Relaxed point defects in C2B5N5 (Pmma)

Each is one defect in a periodic cell, named by the atoms that it adds and removes. Nearby atoms may have rearranged, and its site needn't be the most stable one. Unless it was free, the lattice is the bulk crystal's, which may come from another functional.

One C vacancy (B120C47N120, charge -1, atomic moments summing to 0.5 μB), loosely relaxed in r2SCAN+rVV10:
287
Lattice="-6.572 0 8.6348 -6.572 0 -8.6348 0 -22.4636 0" pbc="T T T"
B -4.926 -13.764 -6.471
B -4.929 -11.241 -6.467
B -4.93 -8.717 -6.461
B -4.928 -6.188 -6.453
C -8.211 -21.246 -6.423
B -4.925 -3.646 -6.433
C -8.21 -1.209 -6.421
N -8.209 -20.009 -5.759
N -8.208 -17.493 -5.765
N -8.21 -14.984 -5.764
N -8.212 -12.481 -5.763
N -8.213 -9.978 -5.763
N -8.214 -7.474 -5.762
N -8.212 -4.965 -5.762
N -8.209 -2.45 -5.758
C -8.208 -22.46 -5.677
N -4.915 -19.013 -5.131
C -4.922 -1.039 -5.061
B -4.926 -20.783 -5.042
N -4.922 -16.374 -5.042
N -4.928 -13.798 -5.033
N -4.93 -11.255 -5.028
N -4.93 -8.726 -5.021
N -4.928 -6.198 -5.014
N -4.925 -3.667 -5.002
B -4.923 -17.735 -4.35
C -4.923 -22.259 -4.304
B -8.188 -19.969 -4.309
B -8.201 -17.476 -4.325
B -4.927 -15.094 -4.333
B -8.208 -14.982 -4.323
B -8.213 -12.481 -4.323
B -4.93 -12.531 -4.322
B -8.215 -9.979 -4.323
B -4.932 -9.993 -4.313
B -8.214 -7.479 -4.322
B -4.931 -7.463 -4.306
B -8.211 -4.982 -4.323
B -4.928 -4.932 -4.299
B -8.206 -2.485 -4.308
B -4.924 -2.381 -4.305
C -8.203 -22.46 -4.222
N -8.206 -18.716 -3.608
N -8.208 -16.227 -3.605
N -8.213 -13.729 -3.605
N -8.215 -11.229 -3.605
N -8.216 -8.729 -3.604
N -8.214 -6.231 -3.603
N -8.21 -3.741 -3.606
C -8.198 -21.25 -3.516
C -8.205 -1.208 -3.514
C -4.931 -22.431 -2.892
N -4.933 -17.598 -2.898
N -4.929 -15.052 -2.893
N -4.932 -12.518 -2.883
N -4.934 -9.992 -2.873
N -4.932 -7.47 -2.867
N -4.929 -4.946 -2.859
N -4.926 -2.419 -2.854
N -4.963 -20.079 -2.793
B -8.192 -18.749 -2.175
B -1.671 -18.748 -2.174
B -4.931 -16.328 -2.194
B -8.204 -16.241 -2.165
B -1.656 -16.24 -2.166
B -4.93 -13.787 -2.178
B -11.502 -13.726 -2.156
B -8.213 -13.735 -2.165
B -1.647 -13.735 -2.165
B -4.933 -11.257 -2.166
B -8.217 -11.231 -2.164
B -8.218 -8.725 -2.163
B -4.933 -8.732 -2.156
B -1.646 -8.726 -2.163
B -8.215 -6.219 -2.163
B -1.647 -6.219 -2.163
B -8.21 -3.71 -2.171
C -4.928 -1.194 -2.173
C -8.198 -21.246 -2.105
C -4.941 -21.214 -2.12
C -1.663 -21.245 -2.106
B -4.944 -18.843 -2.129
B -11.504 -11.226 -2.148
B -11.505 -8.72 -2.14
B -11.503 -6.209 -2.129
B -4.931 -6.21 -2.149
B -11.5 -3.696 -2.112
B -4.927 -3.69 -2.132
C -8.203 -1.209 -2.104
C -1.655 -1.21 -2.104
C -8.201 -22.459 -1.36
C -1.658 -22.459 -1.361
N -8.202 -20.009 -1.441
N -1.662 -20.008 -1.442
N -8.201 -17.494 -1.447
N -1.66 -17.493 -1.447
N -8.21 -14.985 -1.446
N -1.65 -14.984 -1.446
N -8.216 -12.481 -1.446
N -1.645 -12.481 -1.446
N -8.219 -9.978 -1.446
N -1.645 -9.978 -1.445
N -8.218 -7.474 -1.445
N -1.647 -7.474 -1.444
N -8.214 -4.965 -1.445
N -1.648 -4.966 -1.444
N -8.208 -2.45 -1.441
N -1.651 -2.45 -1.441
C -11.504 -21.232 -0.841
N -11.497 -18.683 -0.772
C -11.5 -1.176 -0.778
C -4.928 -1.214 -0.761
C -4.93 -21.262 -0.711
N -4.934 -18.742 -0.676
N -4.93 -16.265 -0.737
N -11.497 -16.213 -0.733
N -4.929 -13.757 -0.735
N -11.5 -13.727 -0.713
N -11.503 -11.226 -0.706
N -4.931 -11.246 -0.724
N -11.505 -8.719 -0.697
N -4.932 -8.736 -0.714
N -11.503 -6.21 -0.687
N -4.93 -6.231 -0.707
N -11.501 -3.708 -0.673
N -4.928 -3.742 -0.695
C -11.503 -22.413 -0.086
B -11.502 -19.94 -0.105
B -8.203 -19.971 0.008
B -4.931 -19.979 0.04
B -1.657 -19.97 0.007
B -11.496 -17.465 -0.026
B -8.204 -17.476 -0.008
B -4.93 -17.499 0.008
B -1.653 -17.476 -0.008
B -11.498 -14.983 0.004
B -8.21 -14.982 -0.006
B -4.929 -15.013 -0.023
B -1.646 -14.982 -0.006
B -11.501 -12.483 0.011
B -8.215 -12.481 -0.006
B -4.93 -12.503 -0.014
B -1.643 -12.481 -0.006
B -11.503 -9.975 0.016
B -8.217 -9.979 -0.006
B -4.931 -9.991 -0.002
B -1.643 -9.98 -0.005
B -11.503 -7.463 0.024
B -8.216 -7.478 -0.005
B -4.93 -7.482 0.008
B -1.645 -7.479 -0.004
B -11.501 -4.954 0.037
B -8.213 -4.982 -0.005
B -4.928 -4.984 0.019
B -1.647 -4.982 -0.005
B -8.208 -2.485 0.009
B -4.927 -2.488 0.013
B -1.65 -2.485 0.009
B -11.499 -2.441 0.032
C -4.926 -0.009 -0.037
C -8.204 -22.461 0.094
C -1.652 -22.46 0.094
N -8.208 -18.717 0.71
N -1.648 -18.717 0.71
N -8.208 -16.227 0.712
N -1.645 -16.227 0.712
N -8.213 -13.729 0.712
N -1.643 -13.729 0.712
N -8.216 -11.229 0.712
N -1.642 -11.23 0.713
N -8.216 -8.729 0.713
N -1.643 -8.729 0.714
N -8.214 -6.231 0.714
N -1.645 -6.231 0.714
N -8.211 -3.741 0.711
N -1.646 -3.74 0.711
C -8.205 -21.251 0.801
C -1.651 -21.25 0.801
C -8.209 -1.208 0.804
C -1.645 -1.207 0.803
N -11.504 -19.964 1.3
C -11.503 -22.365 1.374
N -11.493 -17.502 1.407
N -11.496 -15.009 1.445
N -4.927 -14.993 1.424
N -4.928 -12.488 1.43
N -4.929 -9.983 1.441
C -4.926 -0.011 1.403
N -4.928 -20.012 1.484
N -4.927 -17.495 1.451
N -11.5 -12.495 1.452
N -11.502 -9.977 1.457
N -11.501 -7.454 1.464
N -4.928 -7.478 1.451
N -4.926 -4.969 1.462
N -11.498 -4.922 1.476
N -4.926 -2.459 1.468
N -11.497 -2.369 1.489
C -11.505 -21.112 2.049
C -4.927 -21.251 2.134
B -11.493 -18.77 2.105
B -8.218 -18.748 2.145
B -1.636 -18.748 2.145
B -4.928 -13.742 2.146
B -8.214 -3.71 2.147
B -1.641 -3.709 2.147
C -4.927 -1.225 2.138
C -8.212 -21.246 2.212
B -4.928 -18.744 2.184
B -11.494 -16.284 2.157
B -8.214 -16.24 2.153
B -4.927 -16.239 2.153
B -1.638 -16.24 2.153
B -8.214 -13.735 2.153
B -1.639 -13.735 2.153
B -8.215 -11.23 2.153
B -4.93 -11.237 2.156
B -1.64 -11.23 2.153
B -8.215 -8.725 2.154
B -4.929 -8.73 2.167
B -1.642 -8.725 2.154
B -8.214 -6.219 2.154
B -4.927 -6.223 2.176
B -1.643 -6.219 2.154
B -4.926 -3.715 2.194
C -8.213 -1.209 2.214
C -11.497 -1.106 2.156
N -8.215 -20.009 2.876
N -8.215 -17.493 2.87
N -8.213 -14.984 2.871
N -8.214 -12.48 2.871
N -8.215 -9.978 2.872
N -8.214 -7.474 2.873
N -8.213 -4.966 2.873
N -8.214 -2.451 2.877
C -8.215 -22.46 2.958
C -4.929 -21.254 3.536
C -4.928 -1.218 3.543
N -4.928 -18.708 3.611
N -4.928 -16.215 3.591
N -4.929 -13.724 3.59
N -4.93 -11.228 3.599
N -4.93 -8.728 3.611
N -4.927 -6.231 3.62
N -4.925 -3.744 3.632
C -4.929 -0.002 4.238
B -8.242 -19.968 4.327
B -4.93 -19.964 4.304
B -8.227 -17.475 4.31
B -4.929 -17.459 4.309
B -8.219 -14.981 4.311
B -4.929 -14.971 4.311
B -8.216 -12.481 4.311
B -4.93 -12.478 4.317
B -8.216 -9.979 4.312
B -4.931 -9.979 4.326
B -8.216 -7.479 4.313
B -4.93 -7.478 4.337
B -8.216 -4.983 4.312
B -4.927 -4.983 4.348
B -8.219 -2.486 4.327
B -4.927 -2.49 4.338
C -8.223 -22.461 4.413
N -8.228 -18.716 5.026
N -8.222 -16.226 5.03
N -8.217 -13.729 5.03
N -8.216 -11.229 5.03
N -8.217 -8.729 5.031
N -8.217 -6.232 5.032
N -8.218 -3.741 5.029
C -8.233 -21.25 5.118
C -8.221 -1.209 5.121
C -4.93 -22.46 5.681
N -4.931 -19.997 5.74
N -4.929 -17.469 5.738
N -4.929 -14.969 5.751
N -4.931 -12.473 5.76
N -4.933 -9.972 5.77
N -4.932 -7.467 5.78
N -4.929 -4.956 5.791
N -4.928 -2.443 5.788
C -4.931 -21.239 6.396
B -4.928 -18.724 6.448
C -4.929 -1.198 6.446
B -4.928 -16.223 6.465
B -8.217 -11.23 6.471
B -8.222 -3.71 6.464

One N vacancy (B120C48N119, charge +1), loosely relaxed in r2SCAN+rVV10:
287
Lattice="-6.572 0 8.6348 -6.572 0 -8.6348 0 -22.4636 0" pbc="T T T"
B -4.928 -18.747 -6.455
B -4.929 -16.249 -6.47
B -4.93 -11.227 -6.471
B -4.928 -8.731 -6.465
B -4.927 -6.227 -6.462
B -4.927 -3.718 -6.453
C -8.213 -21.25 -6.427
B -4.932 -13.737 -6.449
C -8.214 -1.214 -6.427
N -8.213 -20.01 -5.763
N -8.209 -17.495 -5.769
N -8.203 -14.986 -5.769
N -8.202 -12.483 -5.769
N -8.208 -9.981 -5.769
N -8.212 -7.477 -5.769
N -8.214 -4.968 -5.77
N -8.214 -2.453 -5.765
C -8.213 0 -5.683
C -4.929 -21.243 -5.116
C -4.929 -1.208 -5.109
N -4.928 -18.7 -5.021
N -4.93 -16.185 -5.033
N -4.931 -11.275 -5.033
N -4.93 -8.754 -5.026
N -4.928 -6.247 -5.022
N -4.927 -3.75 -5.018
C -4.93 -22.456 -4.408
B -8.216 -19.975 -4.314
B -4.929 -19.964 -4.319
B -8.216 -17.479 -4.329
B -4.928 -17.463 -4.304
B -8.213 -14.983 -4.328
B -4.93 -14.97 -4.313
B -8.214 -12.48 -4.328
B -4.928 -12.492 -4.313
B -8.215 -9.978 -4.329
B -4.93 -9.995 -4.302
B -8.215 -7.48 -4.329
B -4.93 -7.494 -4.305
B -8.215 -4.986 -4.331
B -4.929 -4.995 -4.303
B -8.215 -2.491 -4.315
B -4.929 -2.493 -4.319
C -8.215 0 -4.228
N -8.216 -18.719 -3.613
N -8.213 -16.229 -3.61
N -8.205 -13.732 -3.611
N -8.213 -11.231 -3.611
N -8.216 -8.732 -3.61
N -8.216 -6.234 -3.611
N -8.216 -3.744 -3.614
C -8.216 -21.253 -3.52
C -8.215 -1.211 -3.521
C -4.931 0 -2.954
N -4.931 -20.004 -2.871
N -4.929 -17.482 -2.875
N -4.928 -14.958 -2.898
N -4.929 -12.511 -2.899
N -4.932 -9.995 -2.873
N -4.931 -7.486 -2.867
N -4.93 -4.972 -2.864
N -4.93 -2.453 -2.87
C -4.931 -21.25 -2.21
B -8.219 -18.751 -2.177
B -8.217 -16.243 -2.169
B -4.929 -16.238 -2.162
B -8.213 -13.735 -2.169
B -8.217 -11.229 -2.17
B -4.93 -11.235 -2.159
B -8.218 -8.726 -2.17
B -8.217 -6.222 -2.171
B -8.216 -3.714 -2.179
C -4.93 -1.215 -2.206
C -8.217 -21.25 -2.109
C -1.642 -21.25 -2.109
B -11.503 -18.746 -2.14
B -4.93 -18.746 -2.144
B -11.504 -16.239 -2.143
B -11.504 -13.736 -2.145
B -4.929 -13.734 -2.138
B -11.502 -11.237 -2.143
B -11.502 -8.732 -2.147
B -4.931 -8.732 -2.149
B -11.502 -6.226 -2.145
B -4.93 -6.227 -2.147
B -11.502 -3.716 -2.137
B -4.929 -3.717 -2.138
C -8.216 -1.215 -2.11
C -1.643 -1.215 -2.109
N -8.219 -17.496 -1.451
N -1.644 -17.495 -1.452
N -8.213 -14.987 -1.452
N -1.649 -14.986 -1.452
N -8.213 -12.483 -1.453
N -1.648 -12.483 -1.453
N -8.217 -9.98 -1.452
N -1.644 -9.98 -1.452
N -8.218 -7.476 -1.452
N -1.644 -7.477 -1.452
N -8.217 -4.968 -1.453
N -1.645 -4.969 -1.452
N -8.219 -20.01 -1.445
N -1.643 -20.01 -1.446
N -8.216 -2.453 -1.447
N -1.644 -2.454 -1.447
C -8.216 0 -1.365
C -1.643 0 -1.366
C -11.502 -21.249 -0.797
C -4.93 -21.248 -0.8
C -11.501 -1.209 -0.794
C -4.929 -1.212 -0.795
N -11.502 -18.716 -0.702
N -4.929 -18.714 -0.712
N -11.506 -16.221 -0.693
N -4.927 -16.218 -0.725
N -11.505 -13.734 -0.693
N -4.926 -13.734 -0.714
N -11.502 -11.243 -0.693
N -4.928 -11.243 -0.721
N -11.502 -8.739 -0.704
N -4.929 -8.738 -0.713
N -11.502 -6.239 -0.704
N -4.929 -6.24 -0.708
N -11.501 -3.745 -0.701
N -4.928 -3.747 -0.703
C -11.501 -22.46 -0.088
C -4.929 -22.461 -0.093
B -11.501 -19.972 0.001
B -8.218 -19.974 0.004
B -4.929 -19.97 -0.005
B -1.642 -19.974 0.004
B -11.503 -17.476 0.01
B -8.218 -17.478 -0.012
B -4.928 -17.473 0.002
B -1.642 -17.478 -0.012
B -11.503 -14.974 0.02
B -8.214 -14.983 -0.012
B -4.926 -14.984 0.012
B -1.644 -14.982 -0.012
B -11.504 -12.492 0.019
B -8.214 -12.481 -0.012
B -4.927 -12.482 0.01
B -1.644 -12.481 -0.012
B -11.501 -9.984 0.01
B -8.216 -9.979 -0.012
B -4.928 -9.984 0.004
B -1.641 -9.979 -0.012
B -11.501 -7.486 0.013
B -8.216 -7.48 -0.012
B -4.928 -7.485 0.011
B -1.642 -7.48 -0.012
B -11.5 -4.989 0.015
B -8.214 -4.987 -0.014
B -4.927 -4.991 0.014
B -1.644 -4.987 -0.013
B -11.5 -2.491 -0.001
B -8.215 -2.491 0.003
B -4.928 -2.493 -0.001
B -1.644 -2.491 0.003
C -8.216 -0.001 0.089
C -1.642 0 0.089
N -8.219 -18.719 0.705
N -1.64 -18.718 0.705
N -8.219 -16.229 0.708
N -1.638 -16.228 0.708
N -8.215 -13.732 0.706
N -1.64 -13.731 0.706
N -8.217 -11.232 0.706
N -1.638 -11.232 0.707
N -8.216 -8.732 0.707
N -1.639 -8.732 0.707
N -8.214 -6.234 0.706
N -1.642 -6.235 0.707
N -8.214 -3.744 0.704
N -1.643 -3.744 0.704
C -8.216 -21.253 0.797
C -1.641 -21.253 0.797
C -8.214 -1.211 0.797
C -1.643 -1.211 0.796
N -4.929 -20.008 1.444
N -4.927 -17.489 1.442
N -4.926 -14.987 1.449
N -4.926 -12.485 1.447
N -4.927 -9.988 1.444
N -11.499 -2.454 1.45
N -4.927 -2.453 1.449
C -11.5 -0.001 1.368
C -4.929 0.002 1.362
N -11.499 -20.004 1.452
N -11.502 -17.487 1.454
N -11.505 -14.972 1.491
N -11.502 -12.502 1.49
N -11.5 -9.991 1.455
N -11.499 -7.484 1.454
N -4.926 -7.482 1.451
N -11.499 -4.973 1.455
N -4.926 -4.972 1.453
C -11.5 -21.25 2.109
C -4.929 -21.249 2.108
B -8.216 -18.751 2.141
B -1.641 -18.751 2.14
B -8.216 -16.243 2.148
B -1.639 -16.242 2.147
B -8.213 -13.735 2.146
B -1.64 -13.735 2.146
B -8.214 -11.229 2.146
B -1.639 -11.229 2.147
B -8.214 -8.726 2.147
B -1.64 -8.726 2.147
B -8.213 -6.222 2.146
B -1.642 -6.222 2.146
B -8.213 -3.715 2.139
B -1.643 -3.715 2.139
C -11.5 -1.216 2.114
C -4.928 -1.212 2.109
C -8.215 -21.25 2.208
B -4.928 -18.745 2.172
B -4.927 -16.242 2.17
B -4.926 -13.735 2.168
B -4.927 -11.233 2.169
B -4.927 -8.733 2.167
B -4.926 -6.226 2.171
B -4.926 -3.717 2.179
C -8.213 -1.215 2.208
N -8.215 -20.01 2.872
N -8.219 -17.495 2.866
N -8.222 -14.986 2.866
N -8.222 -12.483 2.865
N -8.217 -9.981 2.865
N -8.214 -7.477 2.865
N -8.212 -4.968 2.865
N -8.213 -2.453 2.87
C -8.213 0 2.952
C -4.93 -21.25 3.519
C -4.929 -1.212 3.52
N -4.929 -18.718 3.609
N -4.928 -16.225 3.611
N -4.928 -13.733 3.61
N -4.928 -11.237 3.611
N -4.928 -8.738 3.609
N -4.927 -6.238 3.612
N -4.927 -3.745 3.615
C -4.93 0.001 4.226
B -8.214 -19.975 4.322
B -4.93 -19.971 4.314
B -8.215 -17.478 4.306
B -4.93 -17.476 4.327
B -8.216 -14.983 4.307
B -4.929 -14.98 4.331
B -8.215 -12.479 4.306
B -4.929 -12.484 4.331
B -8.214 -9.978 4.306
B -4.929 -9.985 4.329
B -8.214 -7.48 4.305
B -4.929 -7.485 4.329
B -8.214 -4.987 4.304
B -4.928 -4.989 4.332
B -8.214 -2.491 4.32
B -4.929 -2.492 4.317
C -8.213 -0.001 4.407
N -8.216 -18.719 5.022
N -8.22 -16.229 5.025
N -8.227 -13.731 5.023
N -8.218 -11.231 5.024
N -8.216 -8.732 5.024
N -8.216 -6.234 5.024
N -8.215 -3.744 5.021
C -8.214 -21.253 5.115
C -8.214 -1.211 5.114
C -4.931 0.001 5.681
N -4.931 -20.007 5.766
N -4.931 -17.491 5.77
N -4.932 -14.986 5.776
N -4.931 -12.487 5.775
N -4.931 -9.987 5.773
N -4.931 -7.482 5.77
N -4.93 -4.971 5.772
N -4.93 -2.452 5.767
C -4.931 -21.249 6.426
C -4.93 -1.213 6.429
B -8.215 -18.751 6.458
B -8.217 -16.242 6.465
B -8.22 -13.735 6.465
B -8.216 -11.229 6.465
B -8.215 -8.726 6.465
B -8.216 -6.222 6.464
B -8.217 -3.715 6.456

One N vacancy (B120C48N119, charge -1), loosely relaxed in r2SCAN+rVV10:
287
Lattice="-6.572 0 8.6348 -6.572 0 -8.6348 0 -22.4636 0" pbc="T T T"
B -5.232 -18.803 -6.659
B -4.962 -16.242 -6.483
B -4.927 -13.737 -6.473
B -4.926 -11.235 -6.471
B -4.931 -8.733 -6.468
B -4.934 -6.23 -6.465
B -4.929 -3.725 -6.454
C -8.207 -21.246 -6.427
C -8.201 -1.21 -6.427
N -8.224 -20.008 -5.765
N -8.233 -17.492 -5.771
N -8.222 -14.984 -5.769
N -8.211 -12.481 -5.769
N -8.21 -9.978 -5.768
N -8.215 -7.475 -5.767
N -8.215 -4.966 -5.768
N -8.206 -2.451 -5.762
C -8.201 -22.461 -5.683
C -4.723 -21.26 -5.178
N -5.133 -18.775 -5.153
C -4.852 -1.226 -5.113
N -5.019 -16.247 -5.048
N -4.942 -13.742 -5.033
N -4.928 -11.239 -5.03
N -4.932 -8.738 -5.027
N -4.936 -6.241 -5.024
N -4.927 -3.753 -5.018
B -4.922 -19.986 -4.397
B -5.052 -17.534 -4.391
C -4.831 0.002 -4.433
B -8.221 -19.971 -4.317
B -8.231 -17.476 -4.332
B -8.221 -14.982 -4.329
B -4.973 -15.004 -4.324
B -8.212 -12.481 -4.328
B -4.934 -12.494 -4.314
B -8.213 -9.98 -4.328
B -4.931 -9.989 -4.31
B -8.216 -7.479 -4.327
B -4.935 -7.487 -4.307
B -8.217 -4.983 -4.328
B -4.932 -4.991 -4.301
B -8.208 -2.487 -4.313
B -4.898 -2.495 -4.316
C -8.204 -22.46 -4.229
N -8.236 -18.717 -3.614
N -8.226 -16.227 -3.611
N -8.215 -13.73 -3.61
N -8.213 -11.23 -3.61
N -8.216 -8.73 -3.609
N -8.219 -6.232 -3.609
N -8.216 -3.742 -3.611
C -8.21 -21.25 -3.521
C -8.206 -1.208 -3.52
C -4.881 -22.459 -2.97
N -4.947 -20.019 -2.92
N -4.996 -17.528 -2.925
N -4.962 -15.007 -2.884
N -4.936 -12.496 -2.873
N -4.932 -9.988 -2.869
N -4.935 -7.481 -2.866
N -4.93 -4.971 -2.861
N -4.907 -2.455 -2.865
C -4.907 -21.245 -2.23
B -4.972 -18.768 -2.178
B -8.231 -18.748 -2.179
B -4.966 -16.275 -2.186
B -11.445 -16.236 -2.15
B -8.222 -16.242 -2.171
B -4.942 -13.756 -2.161
B -11.482 -13.735 -2.158
B -8.215 -13.736 -2.17
B -11.499 -11.233 -2.157
B -8.214 -11.231 -2.169
B -4.932 -11.243 -2.155
B -8.217 -8.726 -2.169
B -4.933 -8.734 -2.15
B -8.22 -6.219 -2.168
B -8.217 -3.709 -2.176
C -4.902 -1.207 -2.213
C -8.216 -21.247 -2.109
C -1.628 -21.246 -2.108
B -11.442 -18.758 -2.064
B -4.933 -6.225 -2.145
B -11.51 -3.707 -2.137
B -4.922 -3.713 -2.134
C -8.211 -1.21 -2.11
C -1.625 -1.21 -2.108
N -8.222 -17.494 -1.453
N -1.657 -17.492 -1.454
N -8.217 -14.985 -1.452
N -1.645 -14.984 -1.452
N -8.214 -12.482 -1.451
N -1.639 -12.481 -1.452
N -8.216 -9.979 -1.451
N -1.643 -9.978 -1.451
N -8.219 -7.475 -1.45
N -8.22 -4.966 -1.451
N -1.646 -4.966 -1.45
C -8.211 -22.461 -1.365
C -1.628 -22.461 -1.364
N -8.224 -20.008 -1.446
N -1.642 -20.006 -1.447
N -1.648 -7.475 -1.45
N -8.213 -2.451 -1.445
N -1.634 -2.451 -1.444
C -4.918 -21.25 -0.808
C -11.492 -1.205 -0.779
C -4.913 -1.204 -0.797
C -11.649 -21.202 -0.652
N -4.955 -18.73 -0.73
N -4.946 -16.251 -0.734
N -11.432 -16.207 -0.721
N -11.482 -13.722 -0.719
N -4.932 -13.748 -0.719
N -11.498 -11.229 -0.717
N -4.929 -11.242 -0.715
N -11.504 -8.733 -0.714
N -4.931 -8.736 -0.71
N -11.508 -6.237 -0.711
N -4.931 -6.233 -0.704
N -11.502 -3.747 -0.703
N -4.925 -3.738 -0.697
N -11.361 -18.727 -0.627
C -4.914 -22.455 -0.088
C -11.502 -0.002 -0.055
B -8.225 -19.972 0.004
B -4.937 -19.974 -0.01
B -1.642 -19.968 0.004
B -11.433 -17.452 0.002
B -8.229 -17.478 -0.013
B -4.948 -17.494 -0.002
B -1.672 -17.476 -0.013
B -11.469 -14.972 0.002
B -8.219 -14.983 -0.012
B -4.936 -15.005 -0.006
B -1.645 -14.981 -0.012
B -11.492 -12.479 0.003
B -8.214 -12.482 -0.011
B -4.928 -12.497 -0.001
B -1.637 -12.481 -0.011
B -11.501 -9.982 0.004
B -8.215 -9.98 -0.011
B -4.929 -9.989 0.004
B -1.64 -9.98 -0.01
B -11.506 -7.483 0.007
B -8.218 -7.479 -0.01
B -4.93 -7.484 0.009
B -1.645 -7.479 -0.009
B -11.505 -4.988 0.012
B -8.218 -4.983 -0.011
B -4.928 -4.982 0.017
B -1.645 -4.983 -0.01
B -11.485 -2.491 0.002
B -8.211 -2.486 0.006
B -4.919 -2.479 0.006
B -1.635 -2.486 0.006
C -8.2 -22.46 0.09
C -1.628 -22.459 0.09
B -11.663 -19.9 0.319
N -8.224 -18.718 0.705
N -1.705 -18.712 0.701
N -8.225 -16.228 0.706
N -1.66 -16.225 0.706
N -8.215 -13.73 0.707
N -1.639 -13.729 0.707
N -8.213 -11.23 0.707
N -1.637 -11.23 0.708
N -8.216 -8.73 0.708
N -1.642 -8.73 0.709
N -8.217 -6.233 0.709
N -1.646 -6.232 0.709
N -8.213 -3.743 0.707
N -1.642 -3.742 0.707
C -8.189 -21.252 0.798
C -1.632 -21.249 0.798
C -8.199 -1.209 0.798
C -1.63 -1.207 0.798
C -4.922 -22.45 1.377
N -11.541 -17.472 1.423
N -4.94 -17.508 1.446
N -11.488 -14.978 1.439
N -4.93 -15.003 1.44
N -11.494 -12.482 1.444
N -4.925 -12.494 1.44
N -11.5 -9.983 1.445
N -4.926 -9.986 1.444
N -11.504 -7.483 1.448
N -4.928 -7.477 1.449
N -11.494 -2.474 1.449
C -11.37 -0.027 1.377
N -4.938 -20.01 1.451
N -11.506 -4.979 1.452
N -4.927 -4.963 1.457
N -4.922 -2.44 1.462
C -11.111 -21.271 2.046
C -4.936 -21.241 2.131
B -8.226 -18.751 2.139
B -1.66 -18.748 2.135
B -8.23 -16.242 2.146
B -1.656 -16.24 2.146
B -8.218 -13.735 2.147
B -1.642 -13.735 2.147
B -8.213 -11.231 2.148
B -1.637 -11.23 2.148
B -8.215 -8.726 2.148
B -1.64 -8.726 2.149
B -8.216 -6.22 2.149
B -1.644 -6.22 2.149
B -8.209 -3.71 2.142
B -1.639 -3.71 2.142
C -11.445 -1.235 2.117
C -4.924 -1.195 2.132
C -8.179 -21.247 2.209
B -4.938 -18.755 2.19
B -4.932 -16.257 2.168
B -4.926 -13.749 2.157
B -4.926 -11.241 2.159
B -4.928 -8.731 2.164
B -4.929 -6.22 2.17
B -4.926 -3.704 2.185
C -8.19 -1.211 2.208
N -8.186 -20.01 2.871
N -8.232 -17.494 2.864
N -8.223 -14.985 2.865
N -8.214 -12.481 2.866
N -8.213 -9.979 2.867
N -8.216 -7.475 2.867
N -8.213 -4.967 2.867
N -8.196 -2.452 2.873
C -8.176 0.002 2.953
C -4.934 -1.191 3.55
C -4.953 -21.24 3.552
N -4.933 -18.724 3.632
N -4.921 -16.24 3.613
N -4.923 -13.738 3.598
N -4.927 -11.236 3.599
N -4.929 -8.734 3.604
N -4.931 -6.232 3.609
N -4.931 -3.735 3.62
C -4.949 -22.441 4.278
B -8.205 -19.972 4.32
B -8.23 -17.476 4.303
B -8.222 -14.981 4.305
B -4.915 -14.988 4.321
B -8.214 -12.481 4.306
B -4.924 -12.488 4.317
B -8.215 -9.98 4.307
B -4.929 -9.985 4.319
B -8.218 -7.479 4.308
B -4.931 -7.482 4.323
B -8.215 -4.983 4.306
B -4.933 -4.981 4.331
B -8.2 -2.487 4.323
B -4.939 -2.478 4.329
C -8.183 -22.461 4.408
B -4.96 -19.968 4.362
B -4.913 -17.487 4.354
N -8.225 -18.717 5.02
N -8.225 -16.226 5.023
N -8.215 -13.729 5.024
N -8.214 -11.23 5.025
N -8.217 -8.73 5.026
N -8.219 -6.233 5.026
N -8.212 -3.743 5.024
C -8.19 -21.251 5.116
C -8.19 -1.208 5.116
C -4.971 -22.435 5.749
N -4.979 -20 5.822
N -4.876 -17.502 5.799
N -4.899 -14.983 5.758
N -4.923 -12.482 5.757
N -4.931 -9.981 5.76
N -4.934 -7.477 5.764
N -4.936 -4.966 5.77
N -4.95 -2.445 5.776
C -5.013 -21.214 6.536
B -8.221 -18.747 6.456
B -8.221 -16.24 6.463
B -8.213 -13.735 6.465
B -8.213 -11.23 6.466
B -8.217 -8.726 6.466
B -4.932 -8.729 6.48
B -8.219 -6.22 6.466
B -4.935 -6.221 6.484
B -8.212 -3.71 6.46
C -4.957 -1.204 6.455
